Relaxed structures from a DFT study of these cases:
- an In vacancy with added H near the interface of amorphous HfO2 on amorphous In2O3
- an In vacancy near the interface of amorphous HfO2 on amorphous In2O3

They can include metastable forms and reference structures, such as a clean host or a free molecule. Learned potentials proposed many of the starting structures, and made any amorphous part.

A periodic cell (Hf40In51O158, charge +3), relaxed in r2SCAN:
249
Lattice="11 0 0 0 11 0 0 0 26.2338" pbc="T T T"
O 7.781 3.69 0.034
O 10.845 9.479 0.019
O 9.54 7.11 0.257
Hf 7.696 8.089 0.26
Hf 5.816 5.315 0.35
O 5.808 9.356 0.353
O 0.005 4.527 0.473
In 1.886 5.575 0.459
O 4.05 6.227 0.471
O 1.019 0.825 0.6
In 9.783 0.215 0.693
O 7.705 0.895 0.787
O 2.728 3.601 1.012
O 2.702 9.699 1.104
In 4.063 8.16 1.17
In 5.735 0.246 1.471
In 0.754 2.857 1.459
O 6.757 6.88 1.595
O 3.804 1.221 1.661
O 8.656 9.318 1.7
In 10.821 8.236 1.85
O 1.673 7.172 1.94
O 9.889 1.939 2.014
O 5.732 4.425 2.143
In 7.92 2.834 2.154
In 2.109 0.126 2.495
O 6.15 1.882 2.769
In 4.274 2.987 2.758
O 1.095 4.708 2.963
O 0.254 10.067 3.07
O 8.345 4.635 3.228
O 4.344 7.447 3.191
O 1.357 1.904 3.344
In 6.562 5.875 3.446
In 7.552 9.22 3.415
O 5.676 10.172 3.404
In 10.252 5.263 3.71
In 2.483 6.34 3.665
O 10.176 7.371 3.722
In 10.307 1.426 4.064
O 3.617 4.471 4.178
O 8.288 1.991 4.259
O 7.236 7.531 4.485
In 4.248 8.989 4.647
O 2.72 10.53 4.567
In 6.413 0.93 4.722
In 1.706 3.542 4.679
O 4.378 1.967 4.779
O 10.521 3.428 4.927
In 0.819 9.49 5.025
O 2.291 7.948 5.097
O 7.962 10.383 5.085
O 6.5 4.968 5.414
In 8.354 3.616 5.623
O 1.42 5.502 5.638
In 9.049 7.514 5.552
O 10.759 0.376 5.792
In 4.888 3.65 5.912
O 9.378 5.528 5.945
In 3.218 0.83 6.214
O 6.702 2.406 6.38
O 4.692 7.906 6.389
O 5.168 10.77 6.404
O 1.871 2.516 6.465
O 10.454 8.793 6.516
In 9.037 10.388 6.847
In 2.776 6.708 6.851
In 0.017 4.755 7.049
In 6.13 6.371 6.985
O 4.28 5.144 7.241
O 7.738 7.917 7.185
In 0.369 1.586 7.598
O 9.704 3.138 7.577
O 4.192 2.166 7.749
O 1.964 10.933 7.761
In 5.649 9.233 7.892
In 6.01 1.185 7.968
O 1.746 4.974 8.29
O 1.728 7.723 8.321
O 7.438 10.582 8.291
O 10.118 0.178 8.53
O 7.378 5.351 8.57
In 0.594 9.432 8.631
In 3.214 3.665 8.747
O 5.592 7.422 8.808
In 8.627 7.154 8.911
O 10.347 5.81 8.954
In 8.446 3.67 9.304
O 4.847 10.692 9.292
O 1.552 2.246 9.388
O 6.989 2.167 9.482
O 9.857 8.697 9.549
In 2.89 0.477 9.705
In 1.439 6.278 9.854
In 8.494 0.42 10.005
O 10.109 4.81 10.033
O 4.567 4.358 10.23
In 6.026 6.007 10.176
O 1.577 10.052 10.475
O 9.492 2.186 10.657
O 7.99 7.12 10.914
In 0.428 2.943 11.04
O 3.074 7.032 10.986
O 3.708 1.713 11.205
In 5.603 2.671 11.176
O 4.903 9.907 11.202
O 7.33 4.244 11.356
O 0.416 7.141 11.448
O 1.695 4.625 11.483
In 9.657 8.29 11.627
O 5.94 9.371 11.674
O 8.939 10.312 11.812
O 6.99 1.215 11.916
In 2.01 8.591 11.852
In 3.719 5.389 12.078
O 5.587 6.377 12.141
In 8.385 2.789 12.466
O 0.886 1.581 12.73
In 7.56 6.043 12.73
O 10.24 3.774 12.849
In 0.166 5.598 12.86
O 4.553 3.599 13.034
In 2.921 2.268 13.087
O 0.255 9.094 13.203
In 7.241 10.565 13.162
O 9.408 6.949 13.344
In 10.398 10.943 13.316
O 3.256 9.059 13.442
O 9.245 1.553 13.978
O 7.037 3.105 14.12
O 1.618 3.847 14.17
O 3.871 5.954 14.219
O 3.651 0.944 14.529
O 8.833 9.507 14.545
Hf 0.091 2.623 14.601
O 6.9 5.577 14.624
O 0.717 6.38 14.721
In 2.209 10.406 14.727
Hf 4.227 7.95 14.812
Hf 5.399 4.163 14.855
O 6.127 8.106 15
O 6.848 0.313 15.074
O 0.496 0.548 15.133
Hf 10.386 8.014 15.087
Hf 2.336 5.376 15.536
O 9.601 3.603 15.622
Hf 7.927 2.186 15.667
O 1.177 8.843 15.667
O 3.54 3.748 15.917
O 3.814 9.683 16.1
Hf 4.864 0.618 16.213
O 9.132 6.514 16.175
O 5.861 2.573 16.295
Hf 7.069 6.779 16.303
O 3.229 7.105 16.374
Hf 8.111 10.073 16.445
O 9.168 0.807 16.597
O 0.862 2.499 16.582
O 5.595 5.349 16.684
O 9.862 9.039 16.875
Hf 9.331 4.765 17.269
Hf 0.08 0.852 17.439
O 1.721 5.006 17.392
O 7.222 8.479 17.369
Hf 2.225 8.559 17.391
O 6.295 10.904 17.449
O 7.991 3.248 17.486
O 3.528 1.088 17.59
Hf 2.548 3.091 17.694
Hf 6.199 4.015 18.024
O 1.24 10.307 18.022
O 0.706 7.424 18.077
O 7.593 5.661 18.18
O 4.384 3.369 18.564
O 10.56 4.47 18.76
O 8.527 10.212 18.776
Hf 10.14 8.651 18.936
O 10.019 1.574 19.045
O 1.453 1.676 18.952
Hf 6.539 9.709 19.056
O 3.165 9.077 19.158
Hf 2.883 0.151 19.442
Hf 1.203 5.806 19.355
O 5.814 7.902 19.415
O 3.124 6.289 19.566
O 2.106 3.884 19.65
O 8.945 7.351 19.774
O 4.946 10.753 19.887
O 6.105 4.487 20.064
Hf 0.176 2.95 20.153
Hf 7.114 6.438 20.2
Hf 8.917 0.556 20.449
O 10.495 9.997 20.377
Hf 4.085 3.657 20.544
O 0.397 7.509 20.544
Hf 4.009 7.691 20.504
O 7.191 1.799 20.604
O 3.627 1.69 20.803
O 7.188 10.239 21.023
O 0.254 4.931 21.156
O 8.432 5.151 21.221
O 1.921 10.746 21.241
O 9.551 2.48 21.365
Hf 5.622 0.77 21.546
O 5.446 6.649 21.467
Hf 7.45 3.5 21.832
Hf 0.839 9.108 21.788
Hf 9.865 6.549 21.85
O 1.061 2.477 21.994
O 3.175 4.7 21.979
O 7.795 7.561 22.002
O 2.751 8.099 22.02
O 5.362 2.849 22.133
O 9.261 0.148 22.421
O 9.991 8.53 22.654
O 4.241 10.924 22.747
Hf 2.459 1.084 22.843
Hf 8.02 9.558 22.909
Hf 1.298 4.445 22.997
O 0.703 6.5 23.095
O 6.437 4.804 23.155
Hf 10.193 1.799 23.33
Hf 6.404 6.825 23.355
O 6.755 0.33 23.541
O 8.169 2.789 23.543
Hf 4.426 4.389 23.625
O 6.116 8.854 23.601
O 2.995 2.813 23.824
O 1.149 9.052 23.849
O 0.791 0.609 23.85
O 9.304 6.247 23.889
O 4.488 6.446 23.875
O 10.743 3.675 24.016
Hf 2.588 7.308 23.983
O 2.476 5.205 24.504
Hf 5.007 10.297 24.547
Hf 10.453 7.874 24.696
O 8.55 8.98 24.806
O 3.133 0.432 24.874
O 3.503 8.873 24.996
O 9.33 1.167 25.086
Hf 7.395 1.795 25.147
O 6.885 6.562 25.342
In 9.429 4.775 25.399
O 5.064 3.778 25.46
O 1.243 7.285 25.575
Hf 1.722 10.155 25.561
O 5.487 1.04 25.657
In 3.587 2.212 25.908

A periodic cell (Hf40In51O158, charge +3), relaxed in r2SCAN:
249
Lattice="11 0 0 0 11 0 0 0 26.2338" pbc="T T T"
O 9.514 7.105 0.246
Hf 5.877 5.341 0.26
Hf 7.652 8.136 0.28
O 5.8 9.399 0.311
O 0.938 0.819 0.516
In 1.978 5.608 0.547
O 4.106 6.222 0.533
In 9.675 0.192 0.737
O 10.868 4.635 0.814
O 7.589 1.067 0.892
O 2.656 3.594 0.852
O 2.707 9.83 1.023
In 3.997 8.219 1.163
In 0.728 2.753 1.266
In 5.683 0.307 1.53
O 3.795 1.343 1.636
O 6.727 6.871 1.57
O 8.607 9.395 1.671
In 10.95 8.273 1.783
O 5.966 4.241 1.904
O 1.841 7.297 1.896
O 9.817 1.975 1.966
In 7.789 2.877 2.216
In 2.096 0.171 2.464
In 4.269 3.168 2.677
O 1.549 4.841 2.917
In 10.396 5.12 2.937
O 6.003 1.933 3.033
O 0.249 10.049 2.976
O 1.265 1.966 3.192
O 8.363 4.696 3.18
O 4.353 7.775 3.187
In 6.434 5.849 3.428
In 7.544 9.19 3.439
O 5.751 10.222 3.364
O 10.361 7.132 3.493
In 2.654 6.52 3.728
O 4.42 5.003 3.923
In 10.283 1.519 4.015
O 8.294 2.092 4.331
O 7.471 7.417 4.373
O 2.651 10.686 4.484
In 1.75 3.544 4.574
O 10.553 3.683 4.613
In 6.514 0.892 4.782
O 3.669 2.563 4.761
In 4.24 9.196 4.779
In 0.804 9.608 5.004
O 7.961 10.357 5.112
O 2.258 8.086 5.152
In 9.332 7.203 5.317
O 6.831 5.042 5.509
O 10.761 0.375 5.625
In 8.565 3.795 5.558
O 1.831 5.406 5.625
In 5.086 3.836 5.688
O 4.917 10.941 6.037
In 2.995 1.005 6.144
O 4.678 7.694 6.182
O 6.413 2.314 6.399
O 10.452 8.695 6.378
O 1.454 2.624 6.491
O 9.663 5.569 6.525
In 2.921 6.744 6.86
In 6.21 6.577 6.954
In 8.691 9.812 6.954
In 0.398 4.471 7.057
O 7.984 7.741 7.059
O 4.56 5.072 7.262
O 9.605 2.975 7.392
In 0.084 1.348 7.519
O 1.76 10.837 7.578
In 5.732 0.823 7.829
O 3.841 1.865 8.002
O 2.04 4.931 8.323
O 1.695 7.587 8.296
O 7.18 10.273 8.378
O 9.869 10.862 8.428
In 9.038 6.638 8.478
In 0.533 9.274 8.497
O 7.509 5.156 8.586
In 3.634 3.765 8.675
O 5.542 7.214 8.904
In 8.378 3.299 9.089
O 10.603 5.335 9.099
O 6.815 1.849 9.422
O 1.065 1.991 9.363
O 9.894 8.277 9.405
O 4.606 10.716 9.415
In 2.603 0.516 9.531
In 5.904 9.03 9.664
In 1.519 6.208 9.868
In 8.393 0.175 9.981
O 9.978 4.463 10.09
In 6.193 5.672 10.154
O 4.571 4.415 10.384
O 1.474 9.91 10.361
O 9.185 2.05 10.701
O 7.766 7.624 10.669
In 5.449 1.134 10.97
In 0.225 2.852 11.028
O 3.161 7.026 11.033
O 3.466 1.586 11.221
O 6.592 10.283 11.164
O 1.589 4.552 11.448
O 0.438 7.086 11.475
In 9.688 8.278 11.518
O 7.396 4.652 11.596
O 6.618 7.291 11.6
In 1.987 8.577 11.846
O 9.135 10.308 11.795
In 3.527 5.247 12.038
In 8.175 2.919 12.455
O 6.672 1.496 12.582
O 0.838 1.613 12.753
O 10.142 3.762 12.853
In 0.134 5.545 12.875
In 2.893 2.309 13.088
In 7.559 6.023 13.138
O 4.412 3.745 13.225
O 0.291 9.104 13.242
In 7.3 10.539 13.171
O 9.36 7.009 13.263
In 10.391 10.986 13.327
O 3.245 9.074 13.421
O 6.13 8.854 13.932
O 9.176 1.647 13.965
O 3.502 6.23 13.96
O 1.543 3.947 14.163
O 7.261 3.826 14.369
O 3.603 0.985 14.531
O 8.898 9.638 14.528
Hf 0.064 2.643 14.583
O 6.066 6.281 14.585
Hf 4.35 7.979 14.681
In 2.196 10.414 14.704
O 0.53 6.384 14.779
Hf 5.295 4.24 14.959
Hf 10.39 8.122 15.031
O 6.898 0.436 15.13
O 0.467 0.559 15.135
O 6.42 8.7 15.385
Hf 2.243 5.507 15.503
Hf 7.924 2.235 15.614
O 9.681 3.62 15.686
O 1.175 8.858 15.679
O 3.487 3.9 15.928
O 8.898 6.429 16.039
O 3.831 9.693 16.027
Hf 4.87 0.611 16.176
O 5.834 2.598 16.215
O 3.334 7.143 16.308
Hf 8.057 10.109 16.447
Hf 7.011 6.826 16.482
O 9.151 0.847 16.596
O 0.914 2.501 16.555
O 5.637 5.298 16.786
O 9.791 8.972 16.85
Hf 9.313 4.765 17.27
Hf 0.082 0.891 17.428
O 1.676 5.072 17.377
Hf 2.276 8.577 17.361
O 8.004 3.235 17.486
O 7.228 8.47 17.513
O 6.25 10.883 17.469
O 3.542 1.115 17.563
Hf 2.531 3.153 17.678
O 1.238 10.33 17.986
Hf 6.232 3.962 18.101
O 0.727 7.475 18.068
O 7.597 5.665 18.239
O 4.384 3.361 18.565
O 10.546 4.502 18.764
O 8.525 10.258 18.765
O 1.456 1.716 18.944
Hf 10.139 8.685 18.925
O 10.024 1.613 19.051
O 3.183 9.121 19.132
Hf 6.53 9.755 19.107
Hf 1.189 5.849 19.345
Hf 2.889 0.196 19.421
O 3.108 6.341 19.537
O 5.798 7.947 19.462
O 2.098 3.93 19.631
O 8.947 7.386 19.775
O 4.939 10.803 19.918
O 6.09 4.507 20.092
Hf 0.171 2.986 20.159
Hf 7.104 6.476 20.232
O 10.484 10.029 20.373
Hf 8.925 0.593 20.452
Hf 4.059 3.677 20.542
O 0.394 7.544 20.534
Hf 3.985 7.729 20.508
O 7.185 1.838 20.581
O 3.582 1.73 20.821
O 7.203 10.283 21.036
O 0.24 4.951 21.161
O 8.433 5.178 21.212
O 1.907 10.768 21.218
O 9.547 2.512 21.381
O 5.408 6.664 21.473
Hf 5.63 0.802 21.588
Hf 7.448 3.53 21.827
Hf 9.87 6.571 21.84
Hf 0.828 9.137 21.785
O 1.025 2.518 22.018
O 3.149 4.738 21.964
O 7.779 7.587 21.997
O 2.736 8.131 22.027
O 5.354 2.878 22.131
O 9.263 0.183 22.435
O 9.978 8.557 22.646
O 4.221 10.937 22.733
Hf 2.451 1.107 22.812
Hf 8.011 9.601 22.92
Hf 1.29 4.46 23.023
O 6.438 4.844 23.136
O 0.723 6.512 23.065
Hf 6.379 6.869 23.343
Hf 10.159 1.831 23.366
O 6.724 0.364 23.511
O 8.163 2.791 23.524
Hf 4.421 4.422 23.593
O 6.097 8.89 23.575
O 0.77 0.62 23.834
O 2.991 2.841 23.78
O 9.335 6.264 23.865
O 4.48 6.471 23.904
O 1.125 9.045 23.855
Hf 2.556 7.313 23.99
O 10.784 3.685 24.173
O 2.482 5.216 24.513
Hf 4.991 10.306 24.555
Hf 10.427 7.907 24.692
O 3.122 0.465 24.828
O 8.526 9.004 24.81
O 3.468 8.882 24.993
O 9.252 1.16 25.122
Hf 7.36 1.902 25.177
O 6.937 6.611 25.296
O 5.107 3.771 25.387
In 9.441 4.895 25.461
Hf 1.679 10.226 25.506
O 5.484 1.048 25.645
O 1.18 7.207 25.577
In 3.636 2.231 25.84
O 7.813 3.764 26.164
O 10.818 9.491 26.215

A periodic cell (Hf40In51O158, charge +4, net moment 1 μB), relaxed in r2SCAN:
249
Lattice="11 0 0 0 11 0 0 0 26.2338" pbc="T T T"
O 10.885 9.462 0.034
Hf 5.479 5.538 0.267
Hf 7.657 8.141 0.259
O 5.805 9.488 0.268
O 9.473 7.218 0.371
O 1.053 0.793 0.52
O 10.894 4.516 0.519
O 3.765 6.485 0.526
In 1.777 5.565 0.599
In 9.758 0.173 0.654
O 7.709 0.837 0.722
O 2.672 3.619 0.979
In 0.712 2.764 1.236
O 2.648 9.595 1.177
In 5.737 0.362 1.394
In 4.298 8.325 1.398
O 3.779 1.25 1.581
O 6.367 7.229 1.627
O 8.595 9.377 1.721
O 9.863 1.932 1.871
In 7.927 2.915 2.008
O 5.529 4.652 2.043
O 1.489 7.353 2.033
In 10.612 8.415 1.953
In 2.11 0.184 2.459
O 6.11 2.057 2.615
In 4.192 3.088 2.67
O 1.099 5.184 2.824
O 8.237 4.824 2.889
O 0.163 10.264 3.062
O 1.361 2.071 3.189
O 5.586 10.23 3.26
In 6.488 5.971 3.394
O 4.222 7.607 3.411
In 7.437 9.259 3.416
In 10.106 5.418 3.507
O 10.105 7.526 3.799
In 10.283 1.518 3.901
In 2.42 6.563 3.863
O 8.253 2.132 4.099
O 3.511 4.568 4.137
O 7.214 7.579 4.506
O 2.628 10.653 4.5
In 6.325 1.051 4.569
O 4.337 2.063 4.629
O 10.497 3.568 4.601
In 1.609 3.693 4.579
In 4.193 9.165 4.86
In 0.747 9.674 5.042
O 7.857 10.549 4.965
O 2.207 8.149 5.322
O 6.385 5.055 5.351
In 8.269 3.664 5.527
O 9.22 5.536 5.603
O 1.369 5.638 5.581
O 10.681 0.559 5.678
In 8.996 7.563 5.692
In 4.76 3.778 5.815
In 3.173 0.954 6.129
O 6.666 2.467 6.23
O 5.044 10.771 6.18
O 1.805 2.632 6.373
O 10.321 8.997 6.487
O 4.594 8.007 6.642
In 8.953 10.657 6.694
In 10.802 4.997 6.903
In 6.026 6.424 7.001
In 2.638 6.799 7.038
O 7.527 7.971 7.204
O 4.207 5.275 7.27
O 9.643 3.206 7.362
In 0.327 1.674 7.5
O 4.18 2.409 7.455
O 1.86 10.958 7.608
In 5.993 1.459 7.895
In 5.621 9.48 7.895
O 7.366 10.835 8.106
O 1.531 5.042 8.154
O 10.084 6.522 8.166
O 10.102 0.252 8.394
O 7.32 5.24 8.516
In 2.933 3.647 8.563
O 1.683 7.73 8.614
In 0.407 9.372 8.55
O 6.074 7.718 8.977
O 4.702 0.098 9.068
In 8.341 7.249 9.069
In 8.662 3.588 9.257
O 1.437 2.229 9.355
In 2.64 0.428 9.618
O 6.625 2.59 9.563
O 9.609 8.986 9.629
In 0.602 6.097 9.671
In 5.986 4.703 10.022
In 8.692 10.974 10.012
O 10.265 4.511 10.138
O 4.08 4.036 10.217
O 1.401 9.992 10.407
O 9.242 2.003 10.658
In 5.462 1.26 10.893
O 3.332 7.138 10.968
O 6.763 10.59 10.96
In 0.281 2.91 11.109
O 8.094 7.388 11.083
O 3.498 1.217 11.387
O 0.475 7.17 11.432
O 7.491 4.561 11.545
O 1.555 4.688 11.514
O 5.513 6.055 11.593
In 9.779 8.375 11.761
In 2.027 8.61 11.805
In 3.541 5.181 11.991
O 9.095 10.343 12.042
O 6.762 1.314 12.505
In 8.273 2.853 12.514
In 7.347 6.478 12.735
O 0.864 1.584 12.763
O 10.2 3.723 12.943
In 0.072 5.577 12.888
O 4.483 3.582 13.134
In 2.929 2.202 13.162
In 7.238 10.298 13.172
O 6.178 8.481 13.316
O 0.415 9.109 13.274
O 9.439 6.965 13.426
O 3.313 8.947 13.412
In 10.409 10.928 13.518
O 9.249 1.595 14.039
O 3.729 6.069 13.988
O 1.657 3.83 14.203
O 7.218 3.416 14.325
O 6.359 6.05 14.533
O 3.66 0.861 14.568
Hf 0.123 2.625 14.619
Hf 4.561 7.916 14.619
O 8.977 9.449 14.624
In 2.258 10.265 14.69
Hf 5.407 4.153 14.849
O 0.692 6.302 14.77
O 6.936 0.273 15.101
Hf 10.435 7.949 15.145
O 0.594 0.518 15.195
Hf 2.399 5.426 15.484
O 6.43 8.461 15.525
Hf 7.981 2.082 15.691
O 9.691 3.539 15.732
O 1.222 8.763 15.736
O 3.603 3.787 15.924
O 3.909 9.599 16.024
Hf 4.937 0.528 16.179
O 9.104 6.358 16.188
O 5.906 2.471 16.307
O 3.46 7.068 16.279
Hf 7.137 6.705 16.431
Hf 8.097 9.932 16.466
O 9.22 0.662 16.62
O 0.932 2.467 16.623
O 5.76 5.195 16.726
O 9.883 8.887 16.953
Hf 9.389 4.649 17.343
Hf 2.416 8.48 17.333
Hf 0.174 0.771 17.404
O 1.817 5.013 17.399
O 6.316 10.726 17.461
O 3.615 1.03 17.581
O 8.079 3.107 17.563
O 7.372 8.295 17.633
Hf 2.619 3.071 17.654
O 1.387 10.254 17.998
Hf 6.288 3.862 18.063
O 0.848 7.407 18.154
O 7.663 5.546 18.282
O 4.447 3.29 18.583
O 10.651 4.426 18.833
O 8.573 10.145 18.832
O 10.107 1.502 19.037
O 1.536 1.613 18.959
Hf 10.227 8.572 18.967
Hf 6.586 9.63 19.11
O 3.266 8.975 19.175
Hf 2.951 0.082 19.385
Hf 1.304 5.76 19.36
O 5.854 7.833 19.558
O 2.169 3.826 19.653
O 3.236 6.177 19.652
O 9.076 7.23 19.866
O 4.996 10.727 19.883
Hf 0.263 2.869 20.125
O 6.157 4.42 20.113
Hf 7.159 6.36 20.229
Hf 8.981 0.503 20.415
O 10.574 9.934 20.398
Hf 4.127 3.62 20.536
O 7.25 1.747 20.59
O 0.503 7.46 20.645
Hf 4.051 7.621 20.586
O 3.679 1.65 20.83
O 7.21 10.191 21.053
O 0.354 4.909 21.233
O 2.016 10.649 21.232
O 9.63 2.423 21.344
O 8.487 5.098 21.279
Hf 5.662 0.734 21.523
O 5.482 6.547 21.588
Hf 7.512 3.434 21.827
Hf 9.906 6.515 21.831
Hf 0.892 9.083 21.849
O 1.128 2.393 21.987
O 3.256 4.672 22.004
O 7.846 7.515 22.025
O 2.811 8.001 22.144
O 5.427 2.804 22.163
O 9.304 0.083 22.395
O 10.026 8.482 22.709
O 4.302 10.854 22.723
Hf 2.543 1.002 22.788
Hf 8.031 9.527 22.885
Hf 1.419 4.294 23.026
O 0.801 6.388 23.104
O 6.546 4.726 23.234
Hf 10.27 1.704 23.28
Hf 6.509 6.752 23.4
O 6.804 0.26 23.522
O 8.288 2.73 23.512
Hf 4.519 4.324 23.608
O 6.149 8.776 23.636
O 0.862 0.46 23.765
O 3.035 2.763 23.794
O 9.381 6.224 23.936
O 1.158 8.924 23.939
O 10.854 3.551 24.061
O 4.624 6.349 24.109
Hf 2.685 7.234 24.09
O 2.544 5.131 24.516
Hf 5.051 10.272 24.541
Hf 10.385 7.926 24.775
O 8.53 9.009 24.84
O 3.178 0.401 24.86
O 9.402 1.05 25.024
O 3.508 8.87 25.005
Hf 7.466 1.712 25.084
In 9.424 4.623 25.287
O 6.941 6.523 25.444
O 4.989 3.854 25.528
O 1.111 7.04 25.502
Hf 1.777 10.129 25.538
O 5.503 1.111 25.559
In 3.595 2.22 25.863
O 7.872 3.515 26.149

A periodic cell (Hf40In51O158, net moment 1 μB), relaxed in r2SCAN:
249
Lattice="11 0 0 0 11 0 0 0 26.2338" pbc="T T T"
O 10.903 9.501 0.025
Hf 5.448 5.577 0.247
Hf 7.713 8.168 0.237
O 5.854 9.508 0.242
O 9.525 7.195 0.311
O 10.94 4.572 0.406
O 1.071 0.862 0.544
O 3.775 6.551 0.549
In 9.831 0.23 0.649
O 7.74 0.851 0.735
In 1.722 5.724 0.746
O 2.693 3.711 0.983
O 2.8 9.733 1.128
In 5.727 0.388 1.371
In 0.742 2.902 1.356
In 4.324 8.358 1.476
O 3.779 1.321 1.581
O 6.407 7.306 1.666
O 8.649 9.358 1.702
O 9.885 2.002 1.879
In 10.688 8.385 1.936
In 7.926 2.922 2.011
O 5.528 4.693 2.033
O 1.492 7.366 2.142
In 2.119 0.203 2.456
O 6.099 2.078 2.606
In 4.184 3.138 2.663
O 8.236 4.821 2.908
O 0.998 4.852 2.859
O 0.164 10.268 3.06
O 5.576 10.208 3.193
O 1.343 2.016 3.257
In 7.427 9.217 3.349
In 6.479 5.981 3.407
O 4.224 7.562 3.458
In 10.109 5.385 3.579
In 2.332 6.53 3.838
O 10.033 7.504 3.781
In 10.261 1.491 3.908
O 8.23 2.1 4.087
O 3.481 4.574 4.15
In 6.304 1.016 4.548
O 7.158 7.597 4.522
O 2.627 10.624 4.498
O 4.316 2.055 4.611
In 1.569 3.661 4.617
O 10.428 3.497 4.75
In 4.178 9.116 4.892
O 7.861 10.517 4.902
In 0.741 9.659 5.037
O 2.19 8.127 5.332
O 6.374 5.048 5.364
In 8.275 3.618 5.561
O 9.181 5.53 5.637
O 1.285 5.633 5.564
O 10.669 0.54 5.689
In 8.951 7.56 5.675
In 4.75 3.769 5.796
In 3.168 0.932 6.128
O 5.035 10.736 6.133
O 6.646 2.441 6.199
O 1.794 2.612 6.409
O 10.297 8.977 6.465
O 4.576 7.99 6.69
In 8.935 10.638 6.657
In 10.751 4.966 6.951
In 2.603 6.781 7.023
In 6 6.39 7.056
O 4.162 5.256 7.24
O 7.51 7.957 7.207
O 4.178 2.403 7.429
O 9.594 3.187 7.447
In 0.293 1.668 7.529
O 1.844 10.956 7.604
In 5.992 1.475 7.898
In 5.632 9.464 7.934
O 7.346 10.837 8.022
O 1.528 5.041 8.14
O 10.062 6.494 8.206
O 10.074 0.217 8.388
O 7.263 5.228 8.54
In 2.932 3.639 8.554
O 1.619 7.737 8.555
In 0.378 9.383 8.557
O 4.678 0.088 9
O 6.053 7.685 9.001
In 8.313 7.237 9.07
O 1.447 2.209 9.363
In 8.627 3.618 9.397
In 2.657 0.424 9.62
O 6.62 2.556 9.567
O 9.596 8.961 9.649
In 0.629 6.105 9.68
In 8.643 10.931 10.009
O 10.353 4.467 10.108
In 5.965 4.702 10.127
O 4.047 4.02 10.215
O 1.408 9.99 10.397
O 9.268 1.95 10.687
O 6.766 10.402 10.817
In 5.576 1.11 10.896
O 3.168 7.091 10.851
In 0.289 2.878 11.13
O 8.136 7.291 11.084
O 3.575 1.174 11.37
O 7.627 4.461 11.432
O 0.447 7.161 11.442
O 5.423 6.139 11.547
O 1.559 4.653 11.582
In 9.744 8.352 11.794
In 2.037 8.591 11.787
In 3.544 5.26 11.957
O 9.086 10.326 12.065
In 8.242 2.805 12.533
O 6.649 1.431 12.625
In 7.232 6.393 12.642
O 0.915 1.56 12.778
In 0.041 5.558 12.885
O 10.21 3.683 12.968
In 7.134 10.398 13.006
In 2.99 2.209 13.103
O 4.482 3.649 13.16
O 6.179 8.528 13.325
O 0.45 9.11 13.274
O 9.433 6.948 13.447
O 3.335 8.979 13.384
In 10.37 10.881 13.564
O 3.646 6.145 13.964
O 9.257 1.576 14.054
O 1.689 3.804 14.238
O 7.302 3.514 14.405
O 6.291 6.075 14.509
O 3.654 0.873 14.567
Hf 0.161 2.6 14.608
Hf 4.569 7.919 14.59
O 9.034 9.414 14.657
In 2.248 10.263 14.652
O 0.679 6.262 14.787
Hf 5.437 4.131 14.857
O 6.956 0.247 15.105
O 0.588 0.493 15.209
Hf 10.441 7.918 15.16
Hf 2.41 5.419 15.464
O 6.438 8.459 15.517
Hf 7.99 2.057 15.683
O 1.242 8.749 15.73
O 9.743 3.494 15.764
O 3.636 3.795 15.94
O 3.908 9.601 16.005
Hf 4.946 0.512 16.159
O 9.095 6.343 16.176
O 5.913 2.451 16.291
O 3.493 7.062 16.293
Hf 7.132 6.709 16.411
Hf 8.099 9.905 16.445
O 9.224 0.639 16.629
O 0.98 2.432 16.62
O 5.781 5.187 16.725
O 9.89 8.855 16.973
Hf 9.387 4.636 17.326
Hf 2.444 8.476 17.318
Hf 0.185 0.764 17.41
O 1.841 5.004 17.39
O 6.311 10.708 17.461
O 3.634 1.012 17.581
Hf 2.641 3.068 17.646
O 8.078 3.09 17.562
O 7.375 8.277 17.638
O 1.387 10.242 18.007
Hf 6.303 3.861 18.07
O 0.875 7.394 18.12
O 7.668 5.539 18.282
O 4.47 3.271 18.587
O 10.67 4.415 18.782
O 8.58 10.141 18.835
O 10.115 1.511 19.03
O 1.547 1.605 18.968
Hf 10.264 8.568 18.972
Hf 6.6 9.63 19.108
O 3.272 8.967 19.183
Hf 1.316 5.758 19.338
Hf 2.96 0.078 19.394
O 2.186 3.824 19.634
O 3.254 6.17 19.646
O 5.857 7.838 19.566
O 9.099 7.223 19.84
O 5.005 10.725 19.889
Hf 0.277 2.884 20.125
O 6.158 4.436 20.109
Hf 7.181 6.377 20.226
Hf 8.99 0.509 20.409
O 10.588 9.954 20.391
Hf 4.132 3.619 20.538
O 7.252 1.762 20.571
O 0.523 7.482 20.598
Hf 4.066 7.602 20.605
O 3.683 1.652 20.822
O 7.221 10.213 21.05
O 0.348 4.914 21.16
O 2.029 10.662 21.243
O 9.628 2.442 21.326
O 8.483 5.111 21.287
Hf 5.671 0.738 21.526
O 5.509 6.553 21.612
Hf 7.505 3.444 21.819
Hf 9.937 6.525 21.838
Hf 0.916 9.077 21.837
O 1.13 2.436 21.986
O 3.238 4.676 21.982
O 7.851 7.557 21.976
O 5.426 2.812 22.144
O 2.809 7.98 22.138
O 9.314 0.109 22.385
O 10.041 8.505 22.676
O 4.31 10.881 22.727
Hf 2.543 1.043 22.809
Hf 8.063 9.532 22.887
Hf 1.352 4.433 23.002
O 6.538 4.718 23.238
O 0.625 6.429 23.209
Hf 10.278 1.739 23.269
Hf 6.612 6.734 23.425
O 6.82 0.265 23.52
O 8.266 2.719 23.493
Hf 4.491 4.377 23.608
O 6.192 8.77 23.645
O 0.861 0.517 23.77
O 3.045 2.795 23.81
O 9.159 6.265 23.894
O 1.186 8.969 23.904
O 10.792 3.618 23.988
Hf 2.668 7.264 24.126
O 4.683 6.372 24.154
O 2.549 5.201 24.454
Hf 5.07 10.272 24.543
Hf 10.473 7.845 24.73
O 8.591 9.003 24.815
O 3.177 0.424 24.855
O 9.417 1.083 25.017
O 3.55 8.904 24.961
Hf 7.478 1.722 25.089
In 9.398 4.683 25.271
O 4.973 3.885 25.524
O 6.952 6.531 25.491
O 5.51 1.134 25.556
O 1.245 7.262 25.638
Hf 1.807 10.12 25.568
In 3.558 2.255 25.868
O 7.883 3.522 26.14
